Relaxed structures from a DFT study of these cases:
- an O vacancy near the interface of amorphous Al2O3 on amorphous InGaZn4O7
- an O vacancy with added 2 F near the interface of amorphous Al2O3 on amorphous InGaZn4O7

They can include metastable forms and reference structures, such as a clean host or a free molecule. Learned potentials proposed many of the starting structures, and made any amorphous part.

A periodic cell (Al52F2Ga11In11O154Zn44, charge +1, net moment 1 μB), relaxed in HSE06:
274
Lattice="11 0 0 0 11 0 0 0 25.5228" pbc="T T T"
Al 3.627 1.346 0.035
Zn 3.573 4.391 0.034
Zn 0.563 1.344 0.176
O 5.525 3.897 0.16
O 8.562 7.756 0.165
Al 10.698 4.584 0.325
Zn 2.237 6.99 0.374
Zn 10.518 7.909 0.399
Zn 5.097 8.645 0.372
Ga 6.651 0.5 0.499
O 7.004 9.73 0.568
In 7.578 5.826 0.659
O 3.209 8.849 0.768
Zn 8.622 2.306 1.407
O 2.996 5.612 1.414
O 6.021 7.203 1.415
O 3.959 1.868 1.692
O 10.435 1.56 1.814
O 6.872 1.369 2.102
O 7.769 3.99 2.051
O 10.869 4.476 2.109
O 0.877 7.603 2.075
In 7.749 8.453 2.103
In 5.721 3.196 2.246
Zn 4.461 6.529 2.356
Zn 1.362 5.697 2.554
O 8.68 6.597 2.552
Zn 2.36 8.911 2.595
Zn 10.702 10.901 2.778
O 9.533 9.36 2.941
Ga 3.056 0.966 3.044
O 1.674 10.692 3.039
Zn 0.332 2.792 3.146
O 4.869 4.874 3.276
Zn 10.477 7.683 3.496
In 8.937 4.822 3.625
O 3.792 7.921 3.596
O 6.958 9.595 3.615
O 4.398 0.017 3.846
Zn 6.307 0.652 3.848
O 2.173 2.446 3.794
O 5.521 2.546 4.354
O 1.951 5.459 4.431
Zn 5.274 8.974 4.393
In 3.446 3.86 4.598
Ga 8.635 10.004 4.585
O 10.2 3.397 4.676
O 10.266 0.159 4.771
Zn 5.759 5.715 4.787
O 0.911 8.387 4.829
O 9.949 6.314 5.019
Zn 2.59 7.313 5.031
Zn 1.029 10.337 5.137
O 7.665 0.424 5.345
O 7.572 5.01 5.265
O 6.344 7.367 5.496
Zn 4.255 0.471 5.737
In 0.375 4.834 5.718
O 8.897 8.633 5.796
Zn 9.395 1.545 5.909
Ga 8.11 6.854 5.885
O 4.631 4.654 6.054
O 2.393 0.231 6.199
In 6.428 3.236 6.165
O 5.107 9.746 6.178
In 10.736 7.947 6.548
O 1.765 3.587 6.682
O 3.216 7.739 6.804
Zn 6.635 10.806 6.906
O 5.365 1.469 7.04
Zn 1.482 1.667 7.004
O 8.155 2.459 7.122
Zn 5.252 8.085 7.111
O 0.528 6.167 7.407
Zn 2.731 9.595 7.449
O 0.726 9.445 7.495
O 10.672 1.471 7.588
O 8.688 6.87 7.718
Zn 4.662 5.127 7.935
O 6.217 4.043 8.195
Zn 2.29 6.799 8.188
Zn 9.644 2.852 8.512
Ga 1.915 3.844 8.527
O 5.598 6.784 8.458
O 6.796 9.765 8.508
Zn 4.187 1.205 8.569
Zn 0.014 10.826 8.618
Zn 6.914 2.326 8.759
Zn 7.281 5.622 8.82
O 2.524 2.147 8.921
Zn 10.207 5.705 8.925
O 3.808 10.326 8.9
O 3.088 5.132 9.069
In 8.278 8.485 9.078
O 8.75 4.446 9.338
O 0.363 4.028 9.453
O 9.496 10.056 9.669
O 2.362 7.765 9.804
O 5.606 1.444 9.968
O 8.507 1.998 10.025
Zn 5.704 10.329 10.104
O 1.152 10.959 10.227
O 10.434 7.043 10.308
Zn 5.479 7.399 10.269
O 7.508 7.097 10.412
In 2.834 9.65 10.665
Ga 8.566 0.327 10.766
In 2.082 1.704 10.975
Ga 1.097 7.262 10.991
Ga 8.353 3.601 11.058
Zn 3.472 5.11 11.101
O 4.758 8.935 11.212
Zn 10.78 9.852 11.313
Ga 5.341 2.483 11.447
O 6.567 3.879 11.425
Zn 0.296 4.415 11.417
O 7.143 10.482 11.434
O 3.65 3.219 11.58
O 4.865 6.261 11.748
Zn 8.973 6.919 11.759
O 3.398 0.35 11.867
O 9.465 4.833 11.889
O 1.698 5.767 11.987
O 1.226 8.773 12.026
O 9.837 0.317 12.072
O 0.661 2.653 12.164
Zn 6.407 5.466 12.565
O 9.416 8.626 12.663
O 8.42 2.4 12.863
Zn 4.751 7.921 12.909
Ga 10.16 1.818 13.045
Zn 7.772 9.585 12.997
O 5.516 1.702 13.219
Al 3.99 0.583 13.477
O 7.887 6.287 13.565
Zn 0.043 8.591 13.688
Zn 9.11 4.837 13.826
Al 1.985 6.146 13.793
O 3.101 7.523 13.914
Zn 1.41 2.725 14.143
Zn 4.148 3.287 14.099
O 6.376 8.461 14.068
Ga 7.176 1.925 14.167
F 5.226 5.024 14.154
O 3.04 1.711 14.34
O 2.533 4.528 14.325
O 0.371 6.752 14.293
O 0.104 1.219 14.438
O 10.463 3.747 14.436
O 4.208 10.038 14.378
F 7.209 3.896 14.537
O 7.218 10.841 14.587
O 1.275 9.645 14.848
Al 7.502 7.344 14.975
Al 2.876 8.915 14.976
Al 5.802 9.836 15.247
Al 0.362 10.984 15.581
O 5.149 3.036 15.843
O 7.936 1.837 15.899
Al 6.079 4.645 15.909
O 8.972 7.78 15.893
O 9.714 10.356 15.982
Al 8.158 0.137 16.096
Al 10.675 3.798 16.135
O 6.578 6.39 16.112
Al 0.22 6.756 16.066
Al 2.604 4.579 16.163
O 1.395 3.279 16.294
O 4.281 5.362 16.306
O 1.868 6.162 16.274
O 5.378 0.138 16.57
O 10.169 5.458 16.648
O 3.208 8.411 16.631
O 6.424 8.908 16.653
O 7.497 4.228 17.039
Al 9.69 8.917 17.012
O 0.907 0.579 17.06
Al 4.964 1.791 17.061
O 0.321 8.233 17.082
O 9.866 2.944 17.352
Al 3.412 6.55 17.467
Al 1.644 2.016 17.55
Al 8.005 2.578 17.57
Al 8.685 5.349 17.661
Al 6.385 7.415 17.736
O 7.744 10.942 17.806
O 3.359 1.585 17.863
O 3.058 4.654 17.931
Al 1.905 8.69 17.856
Al 6.091 10.214 17.995
O 6.213 2.37 18.221
O 4.97 6.562 18.431
O 7.774 6.596 18.517
O 2.394 7.248 18.69
O 9.505 9.434 18.701
O 2.232 10.088 18.829
O 1.155 2.923 18.98
O 5.936 8.786 19.041
O 8.8 1.894 19.124
Al 3.361 0.399 19.228
Al 10.223 3.066 19.173
O 9.214 4.6 19.217
O 5.114 0.144 19.323
Al 8.953 0.133 19.279
Al 2.547 4.159 19.592
Al 5.782 3.102 19.739
O 3.985 3.074 20.121
O 6.458 4.713 20.064
O 1.145 5.299 20.075
Al 5.189 5.944 20.071
Al 10.015 8.535 20.102
Al 8.153 5.659 20.192
O 0.74 8.442 20.173
O 10.69 0.265 20.273
Al 2.002 6.982 20.371
Al 1.204 10.178 20.423
O 9.281 7.05 20.471
O 3.579 5.546 20.628
Al 5.039 8.643 20.564
O 7.771 10.785 20.587
O 2.48 0.446 20.78
Al 6.125 0.337 20.869
O 10.555 3.018 20.982
O 3.32 8.329 20.993
O 5.959 2.067 21.157
O 5.863 7.16 21.179
Al 0.564 4.38 21.435
Al 10.768 1.413 21.701
O 9.553 9.211 21.682
O 5.311 9.98 21.655
Al 4.323 2.612 21.861
O 2.188 3.777 22.018
O 8.375 5.574 22.044
O 1.846 6.634 22.148
Al 9.034 7.314 22.21
Al 8.412 10.485 22.258
O 0.963 10.11 22.359
O 9.25 1.125 22.543
Al 3.293 5.325 22.509
Al 2.378 0.328 22.575
O 3.996 1.138 22.77
O 4.73 4.075 22.817
Al 3.001 8.064 22.76
O 1.102 1.624 22.941
O 6.847 0.321 23.005
O 10.782 4.836 22.964
O 7.633 7.963 23
Al 5.986 7.221 23.079
O 4.227 6.812 23.152
Al 8.958 4.596 23.349
O 10.452 7.503 23.276
O 7.565 3.387 23.396
Al 10.63 9.324 23.367
Al 5.082 10.558 23.386
Al 7.906 1.667 23.549
O 3.269 9.848 23.481
Al 0.83 6.358 23.658
Al 1.667 3.265 23.762
O 8.975 9.95 23.918
Al 6.055 4.226 24.003
O 2.287 5.08 24.077
O 5.753 8.863 24.087
O 6.554 5.886 24.207
O 1.954 7.868 24.217
Al 7.702 8.894 24.557
O 3.038 2.733 24.747
Al 2.131 9.579 24.995
O 5.053 0.405 25.085
O 0.408 3.169 25.083
O 9.082 4.741 25.127
O 0.313 9.541 25.074
O 8.014 1.483 25.27
O 0.353 6.152 25.417
O 2.183 0.324 25.501

A periodic cell (Al52F2Ga11In11O154Zn44, charge +1, net moment 1 μB), relaxed in HSE06:
274
Lattice="11 0 0 0 11 0 0 0 25.5228" pbc="T T T"
Al 3.634 1.348 0.04
Zn 3.584 4.395 0.038
Zn 0.571 1.344 0.193
O 5.535 3.9 0.157
O 8.571 7.757 0.165
Al 10.71 4.585 0.331
Zn 2.242 6.998 0.38
Zn 10.527 7.91 0.407
Zn 5.104 8.644 0.377
Ga 6.654 0.502 0.501
O 7.009 9.732 0.57
In 7.587 5.825 0.662
O 3.215 8.853 0.768
Zn 8.627 2.305 1.41
O 3.006 5.617 1.414
O 6.03 7.203 1.417
O 3.967 1.872 1.694
O 10.441 1.564 1.823
O 6.877 1.374 2.101
O 7.779 3.992 2.055
O 10.883 4.481 2.113
O 0.886 7.608 2.074
In 7.759 8.454 2.107
In 5.729 3.204 2.254
Zn 4.47 6.533 2.364
O 8.688 6.598 2.549
Zn 1.376 5.701 2.563
Zn 2.37 8.919 2.604
Zn 10.719 10.906 2.794
O 9.544 9.365 2.943
Ga 3.065 0.973 3.05
O 1.686 10.699 3.041
Zn 0.343 2.799 3.154
O 4.878 4.88 3.287
Zn 10.493 7.693 3.506
In 8.948 4.829 3.631
O 3.802 7.927 3.602
O 6.969 9.599 3.618
O 4.41 0.024 3.844
O 2.186 2.457 3.797
Zn 6.318 0.659 3.851
O 5.535 2.554 4.36
O 1.966 5.468 4.438
Zn 5.286 8.977 4.402
In 3.456 3.867 4.617
Ga 8.645 10.012 4.588
O 10.214 3.405 4.683
O 10.276 0.165 4.78
Zn 5.767 5.724 4.802
O 0.925 8.39 4.834
O 9.966 6.319 5.021
Zn 2.607 7.322 5.048
Zn 1.027 10.336 5.176
O 7.676 0.433 5.346
O 7.585 5.021 5.27
O 6.354 7.378 5.509
Zn 4.266 0.485 5.733
In 0.391 4.841 5.728
O 8.913 8.639 5.793
Zn 9.409 1.557 5.917
Ga 8.122 6.864 5.889
O 4.646 4.662 6.069
O 2.409 0.244 6.205
In 6.441 3.244 6.177
O 5.11 9.757 6.181
In 10.748 7.944 6.558
O 1.797 3.6 6.683
O 3.23 7.748 6.823
Zn 6.64 10.824 6.906
O 5.374 1.48 7.037
Zn 1.505 1.682 7.014
O 8.17 2.469 7.13
Zn 5.276 8.108 7.136
O 0.551 6.172 7.417
O 0.738 9.466 7.472
Zn 2.755 9.609 7.452
O 10.691 1.491 7.587
O 8.717 6.89 7.717
Zn 4.68 5.138 7.955
O 6.238 4.056 8.202
Zn 2.312 6.808 8.214
Zn 9.664 2.87 8.524
Ga 1.949 3.857 8.531
O 5.616 6.793 8.472
O 6.792 9.758 8.492
Zn 4.213 1.211 8.575
Zn 0.024 10.841 8.608
Zn 6.945 2.353 8.784
Zn 7.304 5.634 8.831
O 2.55 2.156 8.924
Zn 10.23 5.717 8.943
O 3.838 10.329 8.908
O 3.111 5.141 9.099
In 8.301 8.517 9.063
O 0.387 4.029 9.444
O 8.77 4.465 9.359
O 9.507 10.091 9.67
O 2.392 7.758 9.84
O 5.627 1.455 9.974
O 8.533 2.023 10.032
Zn 5.727 10.33 10.107
O 1.191 10.958 10.201
O 10.473 7.076 10.302
Zn 5.506 7.395 10.291
O 7.534 7.128 10.397
In 2.863 9.649 10.671
Ga 8.6 0.366 10.807
In 2.103 1.701 10.972
Ga 1.126 7.259 11.033
Ga 8.386 3.612 11.103
Zn 3.484 5.123 11.167
O 4.782 8.934 11.236
Zn 10.81 9.887 11.292
O 6.591 3.891 11.434
Zn 0.351 4.408 11.4
O 7.165 10.504 11.43
Ga 5.366 2.496 11.452
O 3.67 3.217 11.601
Zn 8.993 6.967 11.712
O 4.922 6.247 11.774
O 3.405 0.344 11.886
O 9.526 4.864 11.874
O 1.706 5.769 12.037
O 1.23 8.795 12.036
O 9.912 0.369 12.065
O 0.706 2.659 12.178
Zn 6.472 5.446 12.619
O 9.404 8.663 12.647
O 8.411 2.36 12.811
Zn 4.728 7.881 12.921
Zn 7.743 9.581 12.992
Ga 10.172 1.88 13.079
O 5.527 1.708 13.228
Al 4.016 0.562 13.49
O 7.949 6.31 13.581
Zn 0.034 8.613 13.654
Zn 9.487 5.181 13.809
Al 1.916 6.12 13.921
O 3.047 7.506 13.909
Zn 1.462 2.67 14.138
Zn 4.16 3.271 14.101
O 6.375 8.43 14.086
Ga 7.194 1.978 14.151
F 5.231 5.048 14.174
O 0.165 6.677 14.177
O 2.542 4.468 14.298
O 0.119 1.201 14.448
O 3.081 1.663 14.398
O 10.429 3.681 14.395
O 4.212 10.004 14.391
F 7.193 3.897 14.532
O 7.21 10.817 14.583
O 1.257 9.598 14.877
Al 7.527 7.336 14.986
Al 2.873 8.888 14.98
Al 5.817 9.811 15.251
Al 0.353 10.962 15.587
O 7.931 1.828 15.881
O 5.129 3.054 15.866
Al 6.096 4.631 15.891
O 9.072 7.713 15.887
O 1.733 6.159 16.003
Al 0.036 6.777 15.992
O 9.7 10.332 15.977
Al 8.148 0.128 16.078
Al 10.642 3.726 16.1
Al 2.548 4.603 16.129
O 6.606 6.379 16.128
O 1.376 3.264 16.285
O 4.238 5.403 16.267
O 5.378 0.109 16.579
O 10.12 5.388 16.599
O 3.212 8.351 16.633
O 6.523 8.905 16.654
Al 4.954 1.776 17.048
Al 9.692 8.915 17.03
O 0.893 0.555 17.07
O 7.474 4.192 17.06
O 0.305 8.2 17.087
O 9.857 2.89 17.35
Al 1.637 2 17.537
Al 3.474 6.572 17.48
Al 7.99 2.536 17.576
Al 8.671 5.307 17.656
Al 6.42 7.41 17.746
Al 1.883 8.655 17.849
O 7.756 10.98 17.806
O 3.352 1.568 17.855
O 2.988 4.732 17.884
Al 6.117 10.222 18.007
O 6.201 2.336 18.221
O 5.005 6.544 18.436
O 7.804 6.585 18.513
O 2.378 7.208 18.664
O 9.486 9.429 18.707
O 2.24 10.058 18.811
O 1.159 2.924 18.96
O 5.941 8.776 19.026
Al 3.363 0.373 19.21
O 8.787 1.903 19.156
Al 10.225 3.054 19.169
O 9.235 4.592 19.211
O 5.114 0.123 19.331
Al 8.954 0.141 19.291
Al 2.535 4.17 19.545
Al 5.784 3.1 19.728
O 3.982 3.107 20.084
O 6.476 4.706 20.062
O 1.15 5.287 20.081
Al 5.206 5.936 20.087
Al 10.017 8.53 20.103
Al 8.177 5.646 20.193
O 0.743 8.432 20.151
O 10.69 0.258 20.262
Al 2.017 6.967 20.364
Al 1.207 10.167 20.41
O 9.287 7.045 20.475
O 3.581 5.562 20.616
Al 5.046 8.645 20.559
O 7.762 10.779 20.585
O 2.478 0.437 20.76
Al 6.12 0.344 20.887
O 10.575 3.004 20.975
O 3.322 8.326 20.976
O 5.933 2.073 21.15
O 5.875 7.164 21.177
Al 0.587 4.357 21.439
Al 10.773 1.401 21.699
O 9.557 9.21 21.68
O 5.312 9.973 21.66
Al 4.287 2.634 21.842
O 2.219 3.758 22.023
O 8.392 5.564 22.046
O 1.853 6.633 22.143
Al 9.039 7.307 22.213
O 0.965 10.105 22.343
Al 8.411 10.479 22.256
O 9.252 1.119 22.536
Al 3.304 5.33 22.509
Al 2.381 0.327 22.561
O 3.99 1.145 22.75
O 4.739 4.087 22.803
Al 3.003 8.068 22.751
O 1.106 1.62 22.936
O 6.845 0.327 22.992
O 10.802 4.819 22.964
O 7.64 7.963 23
O 4.234 6.82 23.142
Al 5.992 7.225 23.082
O 10.461 7.498 23.271
O 7.575 3.385 23.395
Al 8.974 4.586 23.352
Al 10.634 9.321 23.364
Al 5.082 10.56 23.387
Al 7.912 1.665 23.548
O 3.27 9.851 23.473
Al 0.842 6.356 23.659
Al 1.677 3.261 23.77
O 8.977 9.95 23.915
Al 6.061 4.226 23.997
O 2.296 5.081 24.073
O 5.759 8.865 24.089
O 6.56 5.887 24.204
O 1.964 7.868 24.214
Al 7.709 8.894 24.561
O 3.052 2.736 24.747
Al 2.137 9.581 24.995
O 5.058 0.41 25.079
O 0.421 3.168 25.091
O 9.094 4.74 25.128
O 0.32 9.541 25.066
O 8.021 1.478 25.269
O 0.362 6.154 25.416
O 2.189 0.326 25.502

A periodic cell (Al52F2Ga11In11O154Zn44), relaxed in HSE06:
274
Lattice="11 0 0 0 11 0 0 0 25.5228" pbc="T T T"
Al 3.618 1.354 0.029
Zn 3.563 4.394 0.043
Zn 0.553 1.343 0.189
O 5.517 3.898 0.173
O 8.557 7.76 0.171
Al 10.686 4.589 0.337
Zn 2.234 6.981 0.373
Zn 10.512 7.911 0.436
Zn 5.082 8.639 0.366
Ga 6.645 0.501 0.492
O 7.001 9.733 0.57
In 7.566 5.823 0.67
O 3.196 8.845 0.774
Zn 8.62 2.3 1.42
O 2.99 5.612 1.429
O 6 7.203 1.411
O 3.947 1.877 1.686
O 10.432 1.555 1.829
O 6.862 1.367 2.098
O 7.762 3.971 2.078
O 10.861 4.479 2.12
O 0.857 7.603 2.097
In 7.737 8.444 2.104
In 5.707 3.194 2.267
Zn 4.459 6.519 2.376
O 8.635 6.577 2.548
Zn 1.352 5.705 2.571
Zn 2.354 8.903 2.616
Zn 10.731 10.89 2.797
O 9.527 9.359 2.928
Ga 3.043 0.962 3.036
O 1.68 10.688 3.013
Zn 0.332 2.797 3.155
O 4.883 4.878 3.317
In 8.927 4.827 3.647
Zn 10.487 7.706 3.558
O 3.778 7.902 3.615
O 6.937 9.559 3.631
O 4.405 0.003 3.797
Zn 6.311 0.613 3.815
O 2.177 2.453 3.793
O 5.49 2.517 4.38
O 1.953 5.457 4.44
Zn 5.237 8.968 4.422
In 3.439 3.866 4.63
Ga 8.637 9.996 4.57
O 10.203 3.39 4.693
O 10.268 0.147 4.772
Zn 5.747 5.742 4.85
O 0.912 8.366 4.868
O 9.948 6.288 5.024
Zn 2.595 7.305 5.081
O 7.652 0.404 5.32
O 7.566 5.017 5.296
Zn 0.989 10.311 5.279
O 6.357 7.386 5.568
Zn 4.293 0.563 5.667
In 0.38 4.846 5.738
O 8.944 8.614 5.74
Zn 9.42 1.555 5.88
Ga 8.128 6.873 5.929
O 4.643 4.636 6.091
O 2.447 0.284 6.156
In 6.442 3.236 6.169
O 4.974 9.758 6.181
In 10.731 7.96 6.63
O 1.803 3.623 6.688
O 3.27 7.692 6.84
Zn 6.606 10.762 6.849
Zn 1.538 1.698 6.984
O 5.401 1.449 7.053
O 8.168 2.422 7.101
Zn 5.383 8.135 7.225
Zn 2.896 9.601 7.339
O 0.561 6.183 7.426
O 0.808 9.522 7.386
O 10.722 1.482 7.533
O 8.73 6.944 7.755
Zn 4.674 5.083 7.989
O 6.247 4.005 8.213
Zn 2.349 6.793 8.244
O 6.707 9.515 8.309
Zn 9.694 2.826 8.467
O 5.591 6.729 8.536
Zn 4.206 1.185 8.575
Ga 1.948 3.841 8.551
Zn 0.09 10.848 8.588
Zn 6.927 2.264 8.727
Zn 7.306 5.64 8.771
O 2.545 2.124 8.893
O 3.828 10.294 8.924
Zn 10.267 5.733 8.951
O 3.114 5.109 9.139
O 8.799 4.452 9.208
In 8.228 8.511 9.306
O 0.387 4.012 9.456
O 9.556 10.108 9.574
O 5.663 1.312 9.94
O 2.35 7.725 9.869
O 8.563 1.99 10
Zn 5.65 10.162 9.968
O 1.169 10.97 10.238
O 10.477 7.028 10.363
Zn 5.502 7.244 10.388
O 7.531 6.905 10.47
Ga 8.474 0.285 10.731
In 2.827 9.608 10.686
Ga 8.386 3.676 10.88
In 2.145 1.682 10.979
O 7.361 9.822 10.963
Ga 1.129 7.221 11.114
O 4.749 8.828 11.236
Zn 3.462 5.02 11.261
Zn 10.747 9.868 11.262
O 6.643 3.771 11.447
Zn 0.366 4.388 11.44
Ga 5.447 2.325 11.477
O 3.741 3.102 11.5
O 9.508 4.771 11.831
Zn 9.043 6.826 11.814
O 3.453 0.297 11.868
O 4.909 6.126 11.928
O 1.202 8.825 12.013
O 9.695 0.276 12.101
F 7.154 1.04 12.063
O 0.658 2.591 12.133
O 1.715 5.717 12.078
Zn 6.502 5.355 12.608
O 9.413 8.58 12.64
Zn 7.707 9.428 12.864
Ga 10.172 1.766 12.993
Zn 4.708 7.846 12.971
O 8.584 2.693 13.304
O 5.383 1.747 13.411
Al 3.903 0.533 13.523
O 7.976 6.129 13.633
Zn 0.039 8.665 13.679
Zn 9.182 4.602 13.797
O 3.041 7.535 13.91
Ga 7.213 1.658 13.998
Al 1.983 6.084 14.068
O 6.415 8.39 14.064
Zn 1.398 2.808 14.191
Zn 4.175 3.152 14.159
O 2.764 4.46 14.262
O 0.352 6.872 14.265
O 2.912 1.615 14.362
F 6.104 4.351 14.389
O 4.215 9.991 14.373
O 0.02 1.329 14.49
O 10.833 4.107 14.5
O 7.241 10.761 14.539
O 1.273 9.744 14.815
Al 7.602 7.295 14.954
Al 2.832 8.919 14.97
Al 5.793 9.805 15.235
Al 0.36 0.065 15.58
O 9.018 7.865 15.849
O 7.763 1.831 15.855
O 1.805 5.986 16.047
Al 0.201 6.784 16.022
O 9.712 10.428 15.998
Al 8.126 0.148 16.097
O 4.651 3.273 16.136
Al 5.873 4.862 16.119
O 4.317 5.724 16.058
Al 10.884 3.987 16.216
Al 2.962 4.476 16.179
O 6.738 6.463 16.21
O 1.548 3.29 16.33
O 5.37 0.21 16.537
O 3.165 8.427 16.613
O 10.15 5.567 16.735
O 6.347 8.951 16.677
O 7.423 4.241 16.939
Al 9.739 8.964 16.99
O 0.886 0.587 17.092
Al 4.889 1.825 17.123
O 0.353 8.25 17.056
O 9.866 3.05 17.24
Al 3.49 6.508 17.446
Al 8.002 2.62 17.483
Al 1.647 2.019 17.556
Al 8.609 5.377 17.616
Al 6.412 7.479 17.777
O 7.724 10.918 17.799
O 3.322 1.55 17.94
Al 1.917 8.676 17.855
O 3.099 4.732 17.978
Al 6.055 10.252 17.983
O 6.203 2.4 18.216
O 5.021 6.575 18.447
O 7.765 6.61 18.571
O 2.408 7.218 18.653
O 9.515 9.425 18.692
O 2.222 10.062 18.855
O 8.847 1.873 18.993
O 1.108 2.945 18.958
Al 10.21 3.087 19.107
O 5.95 8.828 19.066
Al 8.953 0.126 19.246
O 9.13 4.564 19.169
O 5.099 0.162 19.322
Al 3.336 0.368 19.264
Al 2.516 4.194 19.524
Al 5.745 3.116 19.739
O 3.951 3.104 20.129
O 6.437 4.713 20.081
O 1.128 5.304 20.084
Al 5.179 5.95 20.086
Al 10.014 8.508 20.09
Al 8.147 5.648 20.186
O 0.739 8.423 20.173
O 10.679 0.256 20.285
Al 2.019 6.968 20.353
Al 1.186 10.16 20.438
O 9.317 7.009 20.481
O 3.566 5.581 20.65
Al 5.04 8.65 20.574
O 7.774 10.829 20.576
O 2.455 0.432 20.804
Al 6.12 0.353 20.86
O 10.521 3.029 20.949
O 3.318 8.337 20.99
O 5.923 2.076 21.156
O 5.858 7.17 21.194
Al 0.554 4.366 21.43
Al 10.749 1.433 21.68
O 9.526 9.195 21.664
O 5.305 10 21.653
Al 4.279 2.629 21.862
O 2.173 3.777 22.044
O 8.357 5.568 22.048
O 1.835 6.646 22.15
Al 9.026 7.308 22.207
Al 8.416 10.498 22.243
O 0.953 10.086 22.377
O 9.242 1.139 22.542
Al 3.277 5.336 22.515
Al 2.353 0.328 22.595
O 3.969 1.15 22.781
O 4.712 4.082 22.829
Al 2.983 8.069 22.756
O 1.072 1.628 22.937
O 6.843 0.327 23.004
O 10.773 4.824 22.967
O 7.629 7.949 23.014
Al 5.976 7.222 23.088
O 4.215 6.823 23.166
O 10.438 7.499 23.281
O 7.552 3.388 23.407
Al 8.947 4.596 23.354
Al 10.62 9.314 23.38
Al 5.072 10.568 23.383
O 3.263 9.848 23.485
Al 7.9 1.669 23.553
Al 0.819 6.361 23.66
Al 1.644 3.274 23.77
O 8.969 9.952 23.906
Al 6.04 4.226 24.01
O 2.273 5.095 24.091
O 5.75 8.873 24.086
O 6.538 5.885 24.219
O 1.94 7.872 24.223
Al 7.7 8.896 24.557
O 3.017 2.744 24.755
Al 2.12 9.575 25.001
O 5.047 0.416 25.081
O 0.393 3.17 25.097
O 9.071 4.742 25.134
O 0.3 9.539 25.089
O 8.016 1.482 25.275
O 0.342 6.156 25.425
O 2.174 0.329 25.48
